Relaxed structures: CsRb4Ca2As3

Films of CsRb4Ca2As3 with (100) faces were cut to different thicknesses. Each has the bulk's composition, and bare surfaces. Indices refer to the conventional cell of the ordered crystal (I4/mmm). The in-plane lattice was held at the bulk's, and all atoms relaxed.

The (100) surface of CsRb4Ca2As3 (I4/mmm), 5.5 Å film, relaxed in PBE:
20
Lattice="25.4822 0 0 0 5.4543 0 0 0 15.7272" pbc="T T F"
Cs 0 2.727 3.293
Rb 3.403 0 4.601
Rb 22.079 0 4.601
As 0 0 5.586
As 5.285 2.727 6.268
As 20.197 2.727 6.268
Ca 6.354 0 6.782
Ca 19.129 0 6.782
Rb 1.918 2.727 7.242
Rb 23.565 2.727 7.242
Rb 10.824 0 8.485
Rb 14.659 0 8.485
Ca 6.388 2.727 8.945
Ca 19.095 2.727 8.945
As 7.456 0 9.459
As 18.026 0 9.459
As 12.741 2.727 10.141
Rb 9.338 2.727 11.127
Rb 16.145 2.727 11.127
Cs 12.741 0 12.434

The (100) surface of CsRb4Ca2As3 (I4/mmm), 8.2 Å film, relaxed in PBE:
30
Lattice="25.4822 0 0 0 5.4543 0 0 0 18.4543" pbc="T T F"
Rb 3.159 0 5.375
Rb 22.323 0 5.375
Rb 10.732 0 5.649
Rb 14.75 0 5.649
As 5.205 2.727 6.567
As 12.741 2.727 6.645
As 20.277 2.727 6.567
Ca 6.389 0 6.896
Ca 19.094 0 6.896
Cs 0 2.727 6.86
As 0 0 9.227
As 8.018 0 9.227
Cs 12.741 0 9.227
As 17.464 0 9.227
Rb 2.925 2.727 9.227
Ca 6.649 2.727 9.227
Rb 10.265 2.727 9.227
Rb 15.217 2.727 9.227
Ca 18.833 2.727 9.227
Rb 22.557 2.727 9.227
Ca 6.389 0 11.558
Ca 19.094 0 11.558
Cs 0 2.727 11.594
As 12.741 2.727 11.809
As 5.205 2.727 11.888
As 20.277 2.727 11.888
Rb 10.732 0 12.805
Rb 14.75 0 12.805
Rb 3.159 0 13.079
Rb 22.323 0 13.079

The (100) surface of CsRb4Ca2As3 (I4/mmm), 10.9 Å film, relaxed in PBE:
40
Lattice="25.4822 0 0 0 5.4543 0 0 0 21.1815" pbc="T T F"
Rb 10.838 0 4.623
Rb 14.644 0 4.623
Cs 0 2.727 4.962
Rb 3.21 0 5.578
Rb 22.272 0 5.578
As 12.741 2.727 5.947
As 5.448 2.727 6.635
As 20.034 2.727 6.635
Ca 6.46 0 7.031
Ca 19.022 0 7.031
As 0 0 7.177
Rb 9.654 2.727 7.766
Rb 15.828 2.727 7.766
Cs 12.741 0 8.503
Rb 2.354 2.727 8.735
Rb 23.128 2.727 8.735
As 8.044 0 9.42
As 17.439 0 9.42
Ca 6.482 2.727 9.422
Ca 19.001 2.727 9.422
Ca 6.259 0 11.76
Ca 19.223 0 11.76
As 4.697 2.727 11.762
As 20.785 2.727 11.762
Rb 10.387 0 12.447
Rb 15.095 0 12.447
Cs 0 2.727 12.679
Rb 3.087 0 13.416
Rb 22.395 0 13.416
As 12.741 2.727 14.005
Ca 6.281 2.727 14.15
Ca 19.202 2.727 14.15
As 7.293 0 14.546
As 18.189 0 14.546
As 0 0 15.235
Rb 9.531 2.727 15.604
Rb 15.951 2.727 15.604
Cs 12.741 0 16.219
Rb 1.903 2.727 16.558
Rb 23.58 2.727 16.558
